Relaxed surfaces of WNP (P-6m2)

Miller indices refer to the conventional cell with roughly a = 3.1 Å, c = 8.8 Å. A slab's termination, or an adsorbate's site, needn't be the most stable one. Unless it was free, the lattice is the bulk crystal's, which may come from another functional.

A (0001) slab (4 N, 4 P and 4 W atoms), relaxed in r2SCAN with the first 5 atoms held:
12
Lattice="3.1007 0 0 -1.5504 2.6853 0 0 0 30.8065" pbc="T T F"
W 1.55 0.895 13.004
P 0 0 14.55
N 0 0 16.256
W 0 1.79 17.448
N 0 0 18.639
N 0 0 7.458
W 0 1.79 8.46
N 0 0 9.752
P 0 0 11.434
P 0 0 20.341
W 1.55 0.895 21.872
P 0 0 23.617

A (10-13) slab (24 N, 24 P and 24 W atoms), relaxed in r2SCAN with the first 26 atoms held:
72
Lattice="6.2015 0 0 1.5504 11.9945 0 0 0 26.677" pbc="T T F"
N 3.101 2.094 11.349
N 6.201 2.094 11.349
P 1.55 6.927 12.106
P 4.651 6.927 12.106
P 3.101 11.021 12.192
P 6.201 11.021 12.192
W 3.101 8.673 12.481
W 6.201 8.673 12.481
W 1.55 2.375 12.812
W 4.651 2.375 12.812
N 3.101 3.859 12.949
N 6.201 3.859 12.949
N 1.55 0.29 13.338
N 4.651 0.29 13.338
P 3.101 5.123 14.095
P 6.201 5.123 14.095
P 1.55 9.217 14.182
P 4.651 9.217 14.182
W 1.55 6.87 14.47
W 4.651 6.87 14.47
W 3.101 0.572 14.802
W 6.201 0.572 14.802
N 1.55 2.056 14.939
N 4.651 2.056 14.939
N 1.55 10.481 15.328
N 4.651 10.481 15.328
N 6.191 5.486 7.759
P 1.56 10.761 7.882
P 4.649 10.752 7.864
P 1.96 2.94 8.023
P 4.241 2.916 8.026
W 1.592 0.505 8.496
W 4.614 0.508 8.499
W 1.413 5.833 8.973
W 4.79 5.836 8.975
N 3.092 7.182 9.059
N 6.21 7.314 9.33
N 1.594 3.806 9.501
N 4.604 3.807 9.496
P 3.1 8.64 9.923
P 6.201 0.959 10.109
P 6.206 8.753 10.084
P 3.1 0.879 10.196
W 1.604 10.514 10.354
W 4.597 10.502 10.394
W 3.1 4.149 10.904
W 6.2 4.109 10.88
N 1.544 5.6 11.073
N 4.657 5.601 11.074
P 1.55 3.281 16.131
P 4.651 3.287 16.123
P 3.102 7.364 16.159
P 6.201 7.366 16.161
W 3.09 5.037 16.538
W 6.212 5.041 16.526
W 3.079 10.819 16.756
W 6.223 10.817 16.755
N 3.102 0.297 16.948
N 6.199 0.301 16.954
N 3.082 8.735 17.102
N 6.222 8.735 17.101
P 3.11 1.563 18.115
P 6.191 1.562 18.132
W 1.55 3.2 18.4
W 4.65 3.225 18.386
P 1.55 5.667 18.425
P 4.653 5.716 18.396
W 1.551 9.026 18.48
W 4.65 9.27 18.487
N 3.105 10.373 18.807
N 6.195 10.373 18.805
N 1.552 7.251 19.007

A (10-14) slab (12 N, 12 P and 12 W atoms), relaxed in r2SCAN with the first 12 atoms held:
36
Lattice="3.1007 0 0 0 13.9407 0 0 0 23.9687" pbc="T T F"
W 0 7.044 10.843
P 0 11.65 10.793
N 0 4.905 11.067
N 1.55 8.493 11.19
W 1.55 13.325 11.414
P 1.55 1.748 11.464
P 1.55 9.581 12.505
W 1.55 4.975 12.555
N 1.55 2.836 12.778
N 0 6.424 12.902
W 0 11.256 13.126
P 0 13.62 13.175
P 0 2.056 7.141
P 1.55 6.084 7.757
N 0 9.003 7.772
W 0 10.924 7.751
W 1.55 3.692 8.047
N 1.55 12.296 7.989
P 1.55 13.689 8.954
W 1.55 9.01 9.171
N 1.55 6.918 9.32
W 0 1.471 9.603
P 0 3.892 9.736
N 0 10.438 9.666
W 0 2.967 14.235
P 0 7.512 14.247
N 0 0.877 14.293
N 1.55 4.371 14.627
W 1.55 9.246 14.893
P 1.55 11.709 15.032
W 1.55 1.024 15.743
N 1.55 13.084 15.919
P 1.55 5.432 15.953
N 0 2.17 16.229
W 0 6.999 16.486
P 0 9.353 16.822
